Relaxed structures: R-3m MgCN2(11-20) on R3m GeTe(11-20)

2 cells of MgCN2(11-20) on 2 of GeTe(11-20), with [2-201] along [2-201]; the film is strained by +2.5% and −4.3% in the plane and +0.2% along its normal. The learned potential PET-MAD placed the film on the substrate, for up to three pairs of terminations. DFT then relaxed up to 6 Å on each side of the interface, with the rest of the substrate held and the rest of the film rigid, and the same atoms of each slab alone.

The interface (24 C, 22 Ge, 24 Mg, 48 N and 22 Te atoms), relaxed in r2SCAN+rVV10:
140
Lattice="0.281 6.0019 0 -8.639 0 0 0 0 56" pbc="T T F"
Te -4.534 2.761 7.429
Te -0.215 2.761 7.429
Ge -4.619 0.068 7.698
Ge -0.3 0.068 7.698
Ge -6.559 2.937 9.309
Ge -2.24 2.937 9.309
Te -6.555 5.783 9.502
Te -2.236 5.783 9.502
Te -4.497 2.795 11.695
Te -0.178 2.795 11.695
Ge -4.406 0.078 11.774
Ge -0.087 0.078 11.774
Ge -6.358 2.988 13.759
Ge -2.038 2.988 13.759
Te -6.506 5.795 13.759
Te -2.186 5.795 13.759
Te -4.487 2.794 15.847
Te -0.167 2.794 15.847
Ge -4.057 5.989 15.847
Ge 0.262 5.989 15.847
Ge -6.358 2.988 17.935
Ge -2.038 2.988 17.935
Te -6.506 5.795 17.935
Te -2.186 5.795 17.935
Te -4.487 2.794 20.024
Te -0.167 2.794 20.024
Ge -4.057 5.989 20.024
Ge 0.262 5.989 20.024
Ge -6.358 2.988 22.112
Ge -2.038 2.988 22.112
Te -6.506 5.795 22.112
Te -2.186 5.795 22.112
Ge -4.358 0.035 24.144
Ge -0.1 0.017 24.172
Te -4.499 2.783 24.214
Te -0.199 2.807 24.212
Te -6.563 5.818 26.221
Ge -6.431 3.014 26.295
Ge -2.243 2.994 26.347
Te -2.192 5.793 26.43
Ge 0.096 5.984 28.072
Te -0.394 2.602 28.302
Te -4.452 3.179 28.374
Ge -4.544 0.493 28.721
N -3.232 0.436 30.349
N -6.102 1.031 30.552
Mg -2.34 2.371 30.572
C -2.305 5.382 30.583
C -6.663 2.127 30.683
Mg -6.578 5.136 30.708
N -7.205 3.197 30.837
N -1.706 4.383 30.853
C -0.3 0.732 32.195
Mg -4.62 0.754 32.155
N -0.991 1.744 32.162
N -3.792 2.703 32.19
C -4.447 3.735 32.215
Mg -0.145 3.729 32.228
N -5.098 4.77 32.228
N -7.972 5.721 32.233
N -3.194 0.246 33.803
N -6.01 1.23 33.835
Mg -2.382 2.228 33.843
C -2.234 5.227 33.844
C -6.697 2.244 33.866
N -7.382 3.258 33.895
N -1.557 4.208 33.884
Mg -6.549 5.245 33.873
Mg -4.603 0.738 35.471
C -0.29 0.738 35.485
N -0.97 1.756 35.479
N -3.798 2.711 35.473
C -4.464 3.739 35.48
Mg -0.151 3.739 35.496
N -5.129 4.768 35.486
N -7.968 5.721 35.488
N -3.13 0.3 37.125
N -6.087 1.187 37.119
C -6.695 2.245 37.121
Mg -2.382 2.243 37.121
N -7.309 3.301 37.125
N -1.627 4.188 37.119
Mg -6.561 5.244 37.121
C -2.235 5.246 37.121
Mg -4.612 0.742 38.746
C -0.286 0.745 38.746
N -0.9 1.8 38.749
N -3.857 2.687 38.744
C -4.465 3.746 38.746
Mg -0.152 3.743 38.746
N -5.079 4.801 38.749
N -8.036 5.688 38.744
N -3.13 0.3 40.374
N -6.087 1.187 40.368
C -6.695 2.245 40.371
Mg -2.382 2.243 40.371
N -7.309 3.301 40.374
N -1.627 4.188 40.368
Mg -6.561 5.244 40.371
C -2.235 5.246 40.371
Mg -4.612 0.742 41.995
C -0.286 0.745 41.995
N -0.9 1.8 41.999
N -3.857 2.687 41.993
C -4.465 3.746 41.995
Mg -0.152 3.743 41.995
N -5.079 4.801 41.999
N -8.036 5.688 41.993
N -3.13 0.3 43.623
N -6.087 1.187 43.618
C -6.695 2.245 43.62
Mg -2.382 2.243 43.62
N -7.309 3.301 43.623
N -1.627 4.188 43.618
Mg -6.561 5.244 43.62
C -2.235 5.246 43.62
Mg -4.609 0.744 45.204
Mg -0.149 3.744 45.204
C -0.291 0.745 45.253
N -0.947 1.778 45.258
N -3.815 2.712 45.252
C -4.47 3.746 45.253
N -5.126 4.779 45.258
N -7.994 5.713 45.252
N -3.152 0.288 46.861
N -6.07 1.204 46.855
C -6.7 2.247 46.863
N -7.331 3.289 46.861
N -1.61 4.205 46.855
C -2.24 5.248 46.863
Mg -2.382 2.246 46.989
Mg -6.561 5.247 46.989
Mg -4.611 0.748 48.292
Mg -0.151 3.749 48.292
N -0.816 1.855 48.525
N -3.95 2.64 48.527
N -4.995 4.856 48.525
N -8.129 5.641 48.527
C -0.291 0.748 48.552
C -4.47 3.749 48.552

The strained slab of R-3m MgCN2(11-20) alone (24 C, 24 Mg and 48 N atoms), relaxed in r2SCAN+rVV10:
96
Lattice="0.281 6.0019 0 -8.639 0 0 0 0 32" pbc="T T F"
N -3.057 0.401 7.019
N -6.183 1.186 7.018
C -6.71 2.294 7.003
N -7.236 3.402 7.019
N -1.723 4.187 7.018
C -2.249 5.295 7.003
Mg -2.39 2.294 7.243
Mg -6.569 5.295 7.243
Mg -4.62 0.793 8.552
Mg -0.16 3.794 8.552
C -0.301 0.793 8.684
N -0.946 1.83 8.688
N -3.835 2.757 8.687
C -4.48 3.794 8.684
N -5.125 4.831 8.688
N -8.014 5.758 8.687
N -3.207 0.316 10.29
N -6.034 1.27 10.288
C -6.71 2.294 10.29
Mg -2.39 2.293 10.342
N -7.386 3.317 10.29
N -1.574 4.271 10.288
Mg -6.569 5.295 10.341
C -2.25 5.295 10.29
Mg -4.621 0.793 11.916
C -0.302 0.793 11.936
N -0.973 1.818 11.938
N -3.81 2.77 11.935
C -4.481 3.794 11.936
Mg -0.161 3.794 11.916
N -5.152 4.819 11.938
N -7.989 5.771 11.935
N -3.142 0.351 13.57
N -6.099 1.239 13.564
C -6.708 2.297 13.566
Mg -2.394 2.295 13.566
N -7.321 3.352 13.57
N -1.639 4.24 13.564
Mg -6.573 5.296 13.566
C -2.248 5.298 13.566
Mg -4.624 0.794 15.191
C -0.299 0.796 15.191
N -0.912 1.852 15.194
N -3.869 2.739 15.188
C -4.478 3.797 15.191
Mg -0.164 3.795 15.191
N -5.091 4.853 15.194
N -8.048 5.74 15.188
N -3.142 0.351 16.819
N -6.099 1.239 16.813
C -6.708 2.297 16.816
Mg -2.394 2.295 16.816
N -7.321 3.352 16.819
N -1.639 4.24 16.813
Mg -6.573 5.296 16.816
C -2.248 5.298 16.816
Mg -4.624 0.794 18.44
C -0.299 0.796 18.44
N -0.912 1.852 18.444
N -3.869 2.739 18.438
C -4.478 3.797 18.44
Mg -0.164 3.795 18.44
N -5.091 4.853 18.444
N -8.048 5.74 18.438
N -3.142 0.351 20.068
N -6.099 1.239 20.062
C -6.708 2.297 20.065
Mg -2.394 2.295 20.065
N -7.321 3.352 20.068
N -1.639 4.24 20.062
Mg -6.573 5.296 20.065
C -2.248 5.298 20.065
Mg -4.622 0.795 21.648
Mg -0.162 3.796 21.648
C -0.304 0.797 21.698
N -0.959 1.83 21.703
N -3.828 2.764 21.696
C -4.483 3.798 21.698
N -5.138 4.831 21.703
N -8.007 5.765 21.696
N -3.165 0.34 23.306
N -6.082 1.256 23.3
C -6.712 2.299 23.308
N -7.344 3.341 23.306
N -1.622 4.257 23.3
C -2.252 5.299 23.308
Mg -2.394 2.298 23.433
Mg -6.573 5.299 23.433
Mg -4.624 0.8 24.737
Mg -0.164 3.801 24.737
C -0.304 0.8 24.997
N -0.829 1.907 24.97
N -3.962 2.692 24.972
C -4.483 3.801 24.997
N -5.008 4.908 24.97
N -8.141 5.693 24.972
